Relaxed surfaces of ZnGeAs2 (I-42d)

Miller indices refer to the conventional cell with roughly a = 5.7 Å, c = 11.2 Å. A slab's termination, or an adsorbate's site, needn't be the most stable one. Unless it was free, the lattice is the bulk crystal's, which may come from another functional.

A (110) slab (12 As, 6 Ge and 6 Zn atoms), relaxed in r2SCAN+rVV10:
24
Lattice="6.8605 0 0 -2.2057 6.4963 0 0 0 23.9352" pbc="T T F"
As -1.139 5.698 6.585
As 3.411 2.531 6.878
Zn 3.129 0.131 7.429
Ge 5.554 3.531 7.412
Zn -2.068 6.352 8.804
As 0.087 2.326 8.943
Ge 2.365 3.203 8.968
As 2.45 5.641 9.02
As -0.972 5.644 10.904
As 3.512 2.395 10.979
Zn -1.052 3.196 10.965
Ge 1.327 6.453 11.028
Ge -2.104 6.453 12.908
As 0.082 2.395 12.956
Zn 2.378 3.196 12.97
As 2.458 5.644 13.031
As -0.98 5.641 14.915
As 3.517 2.326 14.992
Ge -1.066 3.203 14.967
Zn 1.362 6.352 15.132
Zn 6.559 0.131 16.506
Ge 2.124 3.531 16.523
As -0.019 2.531 17.057
As 2.292 5.698 17.35

A (211) slab (20 As, 10 Ge and 10 Zn atoms), relaxed in r2SCAN+rVV10 with the first 14 atoms held:
40
Lattice="6.8605 0 0 -0.1218 10.5319 0 0 0 25.9523" pbc="T T F"
As 2.235 2.244 10.974
Ge 3.308 8.258 11.283
As 1.013 9.008 11.588
Ge 2.206 4.494 11.899
As 6.771 5.243 12.209
Zn 1.103 0.731 12.516
As 5.665 1.483 12.827
Zn 6.739 7.5 13.132
As 4.44 8.254 13.438
Ge 5.636 3.736 13.748
As 3.341 4.487 14.053
Ge 4.411 10.505 14.364
As 2.238 0.721 14.674
Zn 3.308 6.742 14.98
As 2.249 3.747 7.145
Ge 4.682 3.924 7.078
As 0.873 0.094 7.695
As 6.57 6.846 8.155
Zn 2.909 10.031 8.301
Zn 1.795 5.757 8.485
Ge 1.122 2.331 8.776
As 5.651 2.987 9.105
Ge -0.006 8.911 9.338
Zn 5.765 5.338 9.927
As 4.599 9.774 9.88
As 3.385 6.002 10.352
Zn 4.53 1.565 10.674
As 1.036 7.53 15.169
Zn 2.331 2.953 15.691
As -0.009 3.727 15.921
Ge 0.993 9.665 16.28
As 5.639 0.053 16.571
Ge 0.034 6.029 16.73
Zn 5.185 2.456 17.093
As 4.642 6.787 17.098
Zn 4.003 9.038 17.641
As 3.078 2.927 18.116
Ge 3.154 5.257 18.064
As 1.785 9.055 18.561
As 1.263 6.603 18.821

A (102) slab (24 As, 12 Ge and 12 Zn atoms), relaxed in r2SCAN+rVV10:
48
Lattice="5.6511 0 0 0 15.8787 0 0 0 23.8687" pbc="T T F"
As 4.165 2.05 6.603
As 4.281 5.94 6.748
As 4.044 13.88 6.693
As 4.152 9.824 6.865
Zn 5.263 15.864 7.343
Ge 5.32 3.875 7.435
Zn 5.321 11.951 7.367
Ge 5.405 7.898 7.526
Zn 3.01 1.911 8.819
Ge 2.967 13.862 8.826
Zn 2.91 5.882 8.869
As 1.514 15.842 8.893
As 1.512 3.889 8.985
Ge 2.889 9.943 8.963
As 1.489 11.91 8.956
As 1.551 7.894 9.06
As 4.337 1.917 10.895
As 4.332 5.872 10.885
As 4.317 9.887 10.946
As 4.304 13.851 10.901
Ge 0.114 15.808 10.91
Ge 0.106 3.898 10.998
Zn 0.049 7.885 11.031
Zn 0.099 11.878 10.967
Zn 2.875 1.908 12.838
Ge 2.931 5.895 12.871
Zn 2.924 13.793 12.902
As 1.492 15.784 12.922
As 1.507 3.921 12.984
As 1.511 7.876 12.974
Ge 2.939 9.864 12.958
As 1.478 11.82 12.968
As 4.376 1.899 14.809
As 4.337 5.904 14.884
As 4.315 13.761 14.913
Ge 0.064 15.728 14.905
Zn 0.084 3.911 15
Zn 0.184 7.882 15.049
As 4.34 9.83 14.976
Ge 0.142 11.809 15.043
Ge 2.58 1.895 16.343
Ge 2.495 5.918 16.434
Zn 2.438 9.808 16.526
Zn 2.495 13.721 16.502
As 1.327 15.848 17.004
As 1.455 3.853 17.121
As 1.219 11.792 17.176
As 1.339 7.743 17.266

A (100) slab (16 As, 8 Ge and 8 Zn atoms), relaxed in r2SCAN+rVV10:
32
Lattice="5.6511 0 0 0 11.1533 0 0 0 25.2421" pbc="T T F"
As 4.577 10.521 6.909
As 0.706 1.139 7.023
Ge 2.735 0.185 8.413
Ge 5.182 2.904 8.455
Zn 5.307 8.881 8.535
Zn 3.445 4.745 8.741
As 1.338 4.026 9.728
As 4.304 6.914 9.65
As 1.525 9.702 9.775
As 4.092 1.412 10.011
Zn 5.639 11.081 11.139
Ge 0.101 5.568 11.151
Ge 2.893 8.275 11.173
Zn 2.7 2.809 11.348
As 4.254 4.184 12.615
As 1.506 6.909 12.588
As 4.222 9.761 12.627
As 1.32 1.332 12.654
Zn 0.126 8.385 13.894
Ge 5.584 2.698 14.069
Zn 2.838 5.505 14.103
Ge 2.724 11.144 14.091
As 4.385 6.989 15.231
As 1.3 4.125 15.467
As 1.488 9.602 15.514
As 4.172 1.337 15.592
Zn 5.032 10.321 16.501
Zn 3.17 3.305 16.707
Ge 0.09 5.762 16.829
Ge 3.295 8.481 16.787
As 2.119 6.716 18.219
As 3.9 4.944 18.333

A (101) slab (24 As, 12 Ge and 12 Zn atoms), relaxed in r2SCAN+rVV10 with the first 24 atoms held:
48
Lattice="6.8605 0 0 -2.2057 10.299 0 0 0 29.6929" pbc="T T F"
Zn 4.533 1.052 11.381
Zn 0 6.201 11.381
As 3.401 3.118 12.011
As -1.132 8.267 12.011
Zn 1.103 2.602 12.641
Zn 3.43 7.752 12.641
As -0.032 4.666 13.275
As 2.295 9.815 13.275
Ge 4.533 4.153 13.901
Ge 0 9.302 13.901
As 1.071 1.062 14.531
As 3.398 6.212 14.531
Ge 5.636 0.553 15.162
Ge 1.103 5.703 15.162
As 4.504 2.615 15.788
As -0.029 7.765 15.788
Zn 2.206 2.104 16.422
Zn 4.533 7.253 16.422
As 1.074 4.17 17.052
As 3.401 9.319 17.052
Zn 5.636 3.654 17.682
Zn 1.103 8.804 17.682
As 2.174 0.568 18.316
As 4.501 5.717 18.316
As 1.576 6.534 7.208
Zn -0.649 7.019 8.014
As 2.149 4.237 8.053
As 4.701 8.893 8.106
Ge 2.469 8.144 8.909
As 3.534 0.03 9.285
Ge 0.232 3.384 9.29
As 5.592 5.187 9.489
Ge -0.909 9.742 10.027
Ge 3.333 4.721 10.201
As 0.038 1.49 10.713
As 2.287 6.756 10.867
Ge 6.783 0.047 18.954
Ge 2.223 5.14 18.977
As 5.527 2.058 19.54
As 0.982 7.222 19.588
Ge -1.353 6.803 20.282
Ge 3.378 1.125 20.362
As 2.157 3.36 20.817
Zn 2.229 8.907 20.783
As 4.632 9.017 21.003
Zn -0.282 3.552 21.115
Zn 3.825 4.545 21.922
As -1.002 5.521 22.351
